Relaxed structures from a DFT study of B2H6 adsorbed on dried amorphous SiO2, with strained, exposed Si and 1.4 free OH per nm²

They can include metastable forms and reference structures, such as a clean host or a free molecule. Learned potentials proposed many of the starting structures, and made any amorphous part.

A slab (B2H14O58Si29), relaxed in r2SCAN+rVV10 with the first 34 atoms held:
103
Lattice="12.0481 0 0 -0.1842 12.0409 0 0 0 31" pbc="T T F"
H 6.495 8.504 5
H 1.397 2.37 5.221
H 5.891 4.253 5.189
H 11.44 11.547 5.236
O 0.269 11.591 5.618
O 0.771 2.226 5.933
O 8.161 3.645 6.092
H 10.633 4.226 6.212
Si 6.606 3.958 6.436
Si 6.571 8.685 6.449
Si 0.771 0.764 6.654
O 7.192 10.182 6.744
H 2.94 4.14 6.884
Si 9.444 3.98 7.027
O 5.941 2.668 7.147
O 7.549 7.546 7.092
O 5.076 8.57 7.086
O 2.237 0.405 7.21
O 6.488 5.182 7.481
O 9.145 0.083 7.704
O 11.695 0.874 7.784
O 9.067 5.368 7.81
O 3.884 10.753 7.875
O 9.703 2.679 7.951
Si 7.654 6.183 7.968
Si 7.948 10.878 8
Si 3.326 0.06 8.346
Si 10.2 1.178 8.301
Si 4.285 9.267 8.312
O 8.806 9.659 8.647
O 2.967 8.441 8.835
O 6.863 11.426 9.101
O 5.329 9.28 9.562
O 2.308 11.819 9.685
Si 2.98 4.293 8.354
O 3.069 5.885 8.522
Si 5.341 2.505 8.633
O 4.484 1.142 8.651
O 4.335 3.697 9.006
O 1.745 3.64 9.204
O 6.594 2.642 9.643
O 7.397 6.4 9.554
Si 2.863 7.041 9.602
O 10.466 1.077 9.869
O 1.402 6.806 10.267
Si 9.107 9.524 10.278
O 9.17 3.245 10.54
O 4.092 7.122 10.668
O 10.523 10.164 10.727
Si 7.07 11.622 10.682
Si 7.736 2.515 10.753
Si 1.369 3.322 10.761
O 9.013 7.993 10.786
O 8.119 0.936 10.857
Si 10.458 2.299 10.92
O 11.81 3.162 10.878
Si 7.739 7.003 11.018
Si 5.051 8.418 10.955
O 7.951 10.336 11.085
Si 2.028 0.292 11.161
O 2.09 1.933 11.226
O 6.449 7.858 11.521
O 0.311 11.91 11.495
O 5.791 11.928 11.642
O 1.777 4.634 11.671
Si 1.197 6.173 11.748
O 4.314 9.387 12.01
Si 11.334 10.758 12.009
O 8.07 5.883 12.146
O 7.216 2.969 12.187
O 10.217 1.6 12.337
O 11.729 6.13 12.326
O 2.821 11.635 12.255
O 0.222 9.554 12.56
O 1.942 7.297 12.686
Si 3.609 10.434 13.022
O 10.255 11.333 13.138
Si 9.33 0.525 13.223
H 4.789 5.142 13.172
Si 6.257 0.079 13.277
O 7.692 11.724 13.313
Si 1.198 8.575 13.416
Si 7.529 2.647 13.748
Si 8.269 5.695 13.767
H 3.012 2.939 13.882
Si 11.416 6.339 13.933
O 2.471 9.551 13.865
O 4.85 11.174 13.863
O 6.248 1.579 13.988
O 9.819 6.089 14.116
O 8.818 1.753 14.24
O 7.807 4.175 14.279
H 3.065 4.951 14.257
B 4.367 5.052 14.283
O 0.089 7.773 14.361
O 7.387 6.763 14.593
B 3.303 3.733 14.716
H 4.62 3.853 14.742
H 6.441 6.606 14.658
O 0.171 5.24 14.82
H 11.81 4.381 14.944
H 4.658 5.845 15.128
H 2.907 3.662 15.832

A slab (B2H14O58Si29), relaxed in r2SCAN+rVV10 with the first 34 atoms held:
103
Lattice="12.0481 0 0 -0.1842 12.0409 0 0 0 31" pbc="T T F"
H 6.495 8.504 5
H 1.397 2.37 5.221
H 5.891 4.253 5.189
H 11.44 11.547 5.236
O 0.269 11.591 5.618
O 0.771 2.226 5.933
O 8.161 3.645 6.092
H 10.633 4.226 6.212
Si 6.606 3.958 6.436
Si 6.571 8.685 6.449
Si 0.771 0.764 6.654
O 7.192 10.182 6.744
H 2.94 4.14 6.884
Si 9.444 3.98 7.027
O 5.941 2.668 7.147
O 7.549 7.546 7.092
O 5.076 8.57 7.086
O 2.237 0.405 7.21
O 6.488 5.182 7.481
O 9.145 0.083 7.704
O 11.695 0.874 7.784
O 9.067 5.368 7.81
O 3.884 10.753 7.875
O 9.703 2.679 7.951
Si 7.654 6.183 7.968
Si 7.948 10.878 8
Si 3.326 0.06 8.346
Si 10.2 1.178 8.301
Si 4.285 9.267 8.312
O 8.806 9.659 8.647
O 2.967 8.441 8.835
O 6.863 11.426 9.101
O 5.329 9.28 9.562
O 2.308 11.819 9.685
Si 2.982 4.293 8.354
O 3.078 5.886 8.52
Si 5.343 2.504 8.634
O 4.484 1.142 8.651
O 4.336 3.696 9.007
O 1.747 3.645 9.205
O 6.595 2.645 9.646
O 7.393 6.403 9.552
Si 2.86 7.04 9.598
O 10.473 1.081 9.869
O 1.392 6.797 10.249
Si 9.104 9.526 10.279
O 9.174 3.248 10.532
O 4.083 7.124 10.673
O 10.518 10.169 10.73
Si 7.07 11.625 10.682
O 8.124 0.936 10.846
Si 7.741 2.514 10.752
Si 1.372 3.325 10.763
O 9.01 7.995 10.787
Si 10.459 2.303 10.919
O 11.814 3.166 10.883
Si 7.738 7.003 11.016
Si 5.047 8.419 10.954
O 7.945 10.334 11.085
Si 2.028 0.295 11.161
O 2.094 1.937 11.229
O 6.443 7.852 11.526
O 0.311 11.915 11.494
O 5.792 11.936 11.641
O 1.783 4.641 11.672
Si 1.184 6.176 11.734
O 4.315 9.391 12.008
Si 11.331 10.766 12.011
O 8.068 5.88 12.14
O 7.233 2.964 12.189
O 10.211 1.608 12.337
O 11.725 6.125 12.326
O 2.821 11.637 12.255
O 0.215 9.563 12.566
O 1.93 7.314 12.657
Si 3.61 10.437 13.023
H 5.108 4.494 13.102
O 10.257 11.343 13.142
Si 9.329 0.532 13.228
Si 6.258 0.086 13.277
O 7.694 11.728 13.307
Si 1.195 8.581 13.413
H 3.467 5.579 13.609
Si 7.532 2.652 13.755
Si 8.276 5.698 13.761
Si 11.422 6.334 13.938
O 2.471 9.553 13.862
O 4.853 11.176 13.86
O 6.253 1.581 13.99
B 4.286 4.615 13.953
O 9.826 6.081 14.119
H 4.672 7.115 14.165
O 8.82 1.753 14.25
O 7.828 4.178 14.279
H 3.653 3.693 14.353
H 6.472 6.884 14.373
O 0.096 7.769 14.358
B 4.022 6.213 14.607
O 7.407 6.782 14.579
O 0.172 5.237 14.828
H 11.813 4.376 14.94
H 4.814 5.236 14.992
H 3.213 6.409 15.452

A slab (B2H14O58Si29), relaxed in r2SCAN+rVV10 with the first 34 atoms held:
103
Lattice="12.0481 0 0 -0.1842 12.0409 0 0 0 31" pbc="T T F"
H 6.495 8.504 5
H 1.397 2.37 5.221
H 5.891 4.253 5.189
H 11.44 11.547 5.236
O 0.269 11.591 5.618
O 0.771 2.226 5.933
O 8.161 3.645 6.092
H 10.633 4.226 6.212
Si 6.606 3.958 6.436
Si 6.571 8.685 6.449
Si 0.771 0.764 6.654
O 7.192 10.182 6.744
H 2.94 4.14 6.884
Si 9.444 3.98 7.027
O 5.941 2.668 7.147
O 7.549 7.546 7.092
O 5.076 8.57 7.086
O 2.237 0.405 7.21
O 6.488 5.182 7.481
O 9.145 0.083 7.704
O 11.695 0.874 7.784
O 9.067 5.368 7.81
O 3.884 10.753 7.875
O 9.703 2.679 7.951
Si 7.654 6.183 7.968
Si 7.948 10.878 8
Si 3.326 0.06 8.346
Si 10.2 1.178 8.301
Si 4.285 9.267 8.312
O 8.806 9.659 8.647
O 2.967 8.441 8.835
O 6.863 11.426 9.101
O 5.329 9.28 9.562
O 2.308 11.819 9.685
Si 2.977 4.294 8.354
O 3.068 5.886 8.524
Si 5.34 2.506 8.634
O 4.484 1.141 8.651
O 4.332 3.696 9.006
O 1.74 3.642 9.201
O 6.591 2.644 9.647
O 7.398 6.4 9.554
Si 2.861 7.042 9.603
O 10.463 1.076 9.87
O 1.399 6.809 10.267
Si 9.109 9.524 10.278
O 9.166 3.244 10.543
O 4.09 7.123 10.669
O 10.525 10.164 10.726
Si 7.071 11.62 10.681
Si 7.732 2.514 10.758
Si 1.366 3.324 10.759
O 9.014 7.993 10.786
O 8.116 0.936 10.857
Si 10.454 2.297 10.922
O 11.807 3.16 10.879
Si 7.74 7.004 11.018
Si 5.05 8.418 10.954
O 7.953 10.336 11.084
Si 2.028 0.295 11.161
O 2.092 1.935 11.219
O 6.449 7.859 11.52
O 0.312 11.912 11.495
O 5.792 11.922 11.644
O 1.771 4.637 11.667
Si 1.194 6.176 11.749
O 4.312 9.389 12.008
Si 11.336 10.758 12.009
O 8.07 5.888 12.149
O 7.213 2.963 12.194
O 10.213 1.597 12.338
O 11.729 6.132 12.332
O 2.823 11.641 12.257
O 0.224 9.555 12.559
O 1.941 7.301 12.684
H 4.215 3.673 12.908
Si 3.608 10.435 13.021
O 10.258 11.33 13.14
Si 9.332 0.52 13.227
Si 6.262 0.07 13.278
O 7.696 11.714 13.313
Si 1.2 8.577 13.416
Si 7.53 2.643 13.754
Si 8.274 5.69 13.767
Si 11.416 6.346 13.938
O 2.472 9.554 13.866
O 4.849 11.173 13.864
O 6.252 1.567 13.994
H 1.759 2.591 14.091
B 4.036 3.74 14.081
O 9.816 6.112 14.116
O 8.817 1.743 14.245
O 7.836 4.167 14.277
H 2.861 4.289 14.306
O 0.093 7.778 14.365
H 3.745 2.548 14.546
O 7.37 6.74 14.599
H 6.447 6.52 14.738
B 2.575 3.102 14.792
H 4.836 4.245 14.807
O 0.158 5.245 14.834
H 11.812 4.375 14.931
H 2.427 3.183 15.968

A slab (B2H14O58Si29), relaxed in r2SCAN+rVV10 with the first 34 atoms held:
103
Lattice="12.0481 0 0 -0.1842 12.0409 0 0 0 31" pbc="T T F"
H 6.495 8.504 5
H 1.397 2.37 5.221
H 5.891 4.253 5.189
H 11.44 11.547 5.236
O 0.269 11.591 5.618
O 0.771 2.226 5.933
O 8.161 3.645 6.092
H 10.633 4.226 6.212
Si 6.606 3.958 6.436
Si 6.571 8.685 6.449
Si 0.771 0.764 6.654
O 7.192 10.182 6.744
H 2.94 4.14 6.884
Si 9.444 3.98 7.027
O 5.941 2.668 7.147
O 7.549 7.546 7.092
O 5.076 8.57 7.086
O 2.237 0.405 7.21
O 6.488 5.182 7.481
O 9.145 0.083 7.704
O 11.695 0.874 7.784
O 9.067 5.368 7.81
O 3.884 10.753 7.875
O 9.703 2.679 7.951
Si 7.654 6.183 7.968
Si 7.948 10.878 8
Si 3.326 0.06 8.346
Si 10.2 1.178 8.301
Si 4.285 9.267 8.312
O 8.806 9.659 8.647
O 2.967 8.441 8.835
O 6.863 11.426 9.101
O 5.329 9.28 9.562
O 2.308 11.819 9.685
Si 2.983 4.294 8.354
O 3.079 5.886 8.52
Si 5.343 2.504 8.634
O 4.484 1.141 8.651
O 4.336 3.696 9.007
O 1.748 3.645 9.206
O 6.595 2.643 9.646
O 7.393 6.403 9.552
Si 2.86 7.04 9.598
O 10.471 1.081 9.869
O 1.392 6.797 10.249
Si 9.104 9.526 10.279
O 9.173 3.248 10.532
O 4.083 7.123 10.673
O 10.518 10.169 10.73
Si 7.069 11.624 10.682
O 8.123 0.936 10.849
Si 7.741 2.515 10.752
Si 1.372 3.326 10.763
O 9.009 7.995 10.786
Si 10.459 2.303 10.919
O 11.813 3.167 10.881
Si 7.738 7.003 11.016
Si 5.047 8.418 10.955
O 7.945 10.334 11.085
Si 2.028 0.295 11.161
O 2.093 1.937 11.229
O 6.443 7.851 11.527
O 0.31 11.916 11.493
O 5.791 11.935 11.641
O 1.781 4.641 11.672
Si 1.183 6.176 11.734
O 4.315 9.391 12.009
Si 11.33 10.767 12.01
O 8.068 5.88 12.14
O 7.231 2.967 12.189
O 10.212 1.609 12.337
O 11.723 6.126 12.324
O 2.82 11.637 12.255
O 0.214 9.564 12.567
O 1.928 7.315 12.657
Si 3.609 10.437 13.023
H 5.13 4.556 13.095
O 10.255 11.343 13.141
Si 9.328 0.533 13.227
Si 6.258 0.086 13.277
O 7.693 11.728 13.308
Si 1.193 8.582 13.414
H 3.47 5.609 13.624
Si 7.529 2.653 13.754
Si 8.276 5.698 13.761
B 4.306 4.655 13.948
Si 11.422 6.333 13.936
O 2.469 9.553 13.862
O 4.852 11.176 13.86
O 6.252 1.581 13.988
O 9.828 6.075 14.12
O 8.818 1.755 14.248
H 4.664 7.154 14.196
H 3.686 3.718 14.335
O 7.824 4.179 14.28
H 6.481 6.903 14.36
O 0.093 7.77 14.358
B 4.025 6.239 14.625
O 7.411 6.786 14.578
O 0.179 5.239 14.823
H 11.822 4.377 14.939
H 4.826 5.263 14.998
H 3.215 6.415 15.475
